Relaxed point defects in SmTi2Ir2 (I4/mmm)

Each is one defect in a periodic cell, named by the atoms that it adds and removes. Nearby atoms may have rearranged, and its site needn't be the most stable one. Unless it was free, the lattice is the bulk crystal's, which may come from another functional.

One interstitial O atom (Ir20OSm10Ti20), relaxed in r2SCAN with the lattice free:
51
Lattice="-8.5076 4.2538 0 -4.2538 -8.5076 0 0 -0.0001 10.7805" pbc="T T T"
Ir -2.138 -2.142 1.013
Ir -6.395 -6.43 1.293
Ir -10.641 -2.108 1.293
Ir -6.358 -2.146 1.293
Ir -6.425 2.116 1.293
Ti -4.265 -6.396 2.675
Ti -10.648 -4.267 2.666
Ti -6.389 -4.271 2.666
Ti -2.134 -4.245 2.711
Ti -8.516 -2.14 2.666
Ti -4.241 -2.146 2.711
Ti -6.391 -0.015 2.675
Ti -2.141 -0.039 2.711
Ti -8.542 2.115 2.711
Ti -4.267 2.109 2.666
O -2.138 -2.142 3.148
Ir -8.518 -4.269 4.056
Ir -4.305 -4.309 4.088
Ir -12.731 -4.23 4.088
Ir -8.479 -0.056 4.088
Ir -4.304 0.025 4.088
Sm -6.396 -6.373 5.363
Sm -10.641 -2.166 5.363
Sm -6.415 -2.147 5.363
Sm -2.138 -2.142 5.45
Sm -6.368 2.116 5.363
Ir -8.518 -4.269 6.682
Ir -4.287 -4.295 6.671
Ir -12.75 -4.243 6.671
Ir -8.492 -0.038 6.671
Ir -4.291 0.007 6.671
Ti -4.288 -2.15 8.038
Ti -10.638 -0.038 8.038
Ti -2.145 0.008 8.038
Ti -8.495 2.119 8.038
Ti -4.265 -6.396 8.081
Ti -10.643 -4.26 8.077
Ti -6.394 -4.278 8.077
Ti -8.51 -2.145 8.077
Ti -6.391 -0.015 8.081
Ti -4.273 2.114 8.077
Ir -2.138 -2.142 9.348
Ir -6.398 -6.4 9.47
Ir -10.639 -2.139 9.47
Ir -6.388 -2.148 9.47
Ir -6.395 2.118 9.47
Sm -8.518 -4.269 10.77
Sm -4.247 -4.261 10.763
Sm -8.526 0.002 10.763
Sm -4.257 -0.033 10.763
Sm -0.028 -0.023 10.763
